Relaxed point defects in BSi2Li5O8 (Pc)

Each is one defect in a periodic cell, named by the atoms that it adds and removes. Nearby atoms may have rearranged, and its site needn't be the most stable one. Unless it was free, the lattice is the bulk crystal's, which may come from another functional.

One Si vacancy (B8Li40O64Si15), relaxed in r2SCAN:
127
Lattice="0.0184 0 9.8592 -9.2502 0 14.723 -9.2502 -12.501 14.723" pbc="T T T"
Li -2.393 -0.683 4.223
O -0.428 -0.363 4.478
O -2.763 -3.569 5.889
O -3.232 -0.909 5.929
Si -2.415 -2.203 6.614
O -2.739 -2.178 8.174
Si -4.544 -5.345 8.294
Li -4.692 -2.276 8.526
O -5.028 -4.044 9.109
Li -2.391 -0.688 9.148
O -5.066 -6.746 9.198
O -5.077 -0.361 9.388
O -0.447 -0.347 9.42
B -4.695 -0.689 10.845
Li -4.64 -3.811 10.854
O -2.714 -3.636 10.929
O -3.223 -0.938 10.851
O -5.422 -1.938 11.214
Li -6.977 -8.635 11.439
Li -6.994 -5.382 11.416
Si -7.056 -2.224 11.508
Si -2.399 -2.212 11.57
O -5.065 -5.772 11.719
O -7.639 -5.522 13.149
O -7.348 -2.172 13.075
O -2.768 -2.155 13.118
O -7.478 -8.895 13.249
Si -4.554 -5.525 13.309
Li -4.731 -2.264 13.416
O -5.148 -4.13 13.785
Li -7.016 -7.133 13.912
Li -7.032 -3.891 13.922
Li -7.019 -0.675 14.047
O -5.072 -0.335 14.307
Si -9.168 -7.05 15.647
Li -9.386 -3.792 15.57
Li -4.701 -3.834 15.63
O -7.59 -6.984 15.654
O -7.496 -3.593 15.733
Li -9.264 -10.246 15.758
O -7.849 -0.903 15.762
B -9.314 -0.658 15.75
B -4.687 -0.689 15.767
O -10.044 -1.897 16.134
O -5.415 -1.944 16.069
O -9.732 -8.445 16.189
Li -6.911 -8.551 16.329
Li -6.85 -5.383 16.372
Si -7.039 -2.233 16.413
O -9.728 -5.74 16.558
O -9.687 -12.088 16.742
O -5.039 -5.33 16.653
Li -9.26 -8.717 18.003
O -7.292 -2.18 17.99
O -7.583 -5.478 18.144
Si -9.158 -5.411 18.104
B -9.29 -11.809 18.203
O -7.328 -8.862 18.161
Li -9.247 -2.238 18.244
O -10.005 -10.554 18.584
Li -11.57 -7.213 18.556
O -9.76 -4.033 18.625
Si -11.648 -10.312 18.832
Li -6.954 -7.08 18.844
Li -11.632 -3.831 18.805
Li -6.904 -3.859 18.88
O -9.745 -6.743 18.999
Li -6.995 -0.678 18.966
O -12.005 -10.377 20.387
Li -9.387 -3.778 20.491
Si -9.214 -7.042 20.563
O -7.635 -7.036 20.589
Li -9.318 -10.245 20.676
O -7.466 -3.599 20.687
O -7.831 -0.906 20.688
B -9.299 -0.665 20.674
O -10.032 -1.903 21.048
O -9.9 -8.398 21.063
Li -11.898 -5.295 21.237
Li -11.729 -8.784 21.27
Li -11.634 -11.838 21.398
O -9.794 -5.74 21.463
O -9.683 -12.099 21.669
Li -9.366 -8.684 22.93
Li -13.96 -8.527 22.917
O -12.193 -5.526 23.026
Si -9.205 -5.443 23.024
B -13.94 -11.824 23.093
B -9.308 -11.802 23.134
O -12.465 -11.586 23.093
O -12.07 -8.882 23.088
Li -9.293 -2.243 23.18
O -14.641 -10.55 23.444
O -10.037 -10.538 23.481
O -9.75 -4.053 23.576
Si -11.675 -10.276 23.773
Li -11.621 -7.099 23.777
Li -11.64 -3.874 23.775
O -9.717 -6.775 23.945
O -11.99 -10.331 25.332
Si -13.783 -7.061 25.477
O -12.197 -7.012 25.546
Li -13.944 -10.271 25.562
O -14.363 -8.462 25.974
Li -11.588 -8.682 26.165
Li -16.287 -11.797 26.287
Li -11.625 -11.827 26.296
Li -11.614 -5.391 26.284
O -14.328 -12.128 26.56
Li -13.906 -8.731 27.811
B -13.931 -11.82 27.998
O -17.101 -11.568 28.026
O -12.446 -11.596 28.004
O -11.994 -8.931 27.995
O -12.218 -5.559 28.133
O -14.645 -10.54 28.342
Si -16.277 -10.256 28.663
O -14.335 -7.006 28.709
O -13.461 -7.487 30.015
O -16.499 -10.277 30.247
Li -13.959 -10.399 30.396
O -14.144 -8.413 30.72
Li -16.256 -11.814 31.217
O -14.326 -12.145 31.504
O -17.068 -11.56 32.926
Si -16.249 -10.256 33.595
O -16.606 -10.293 35.151
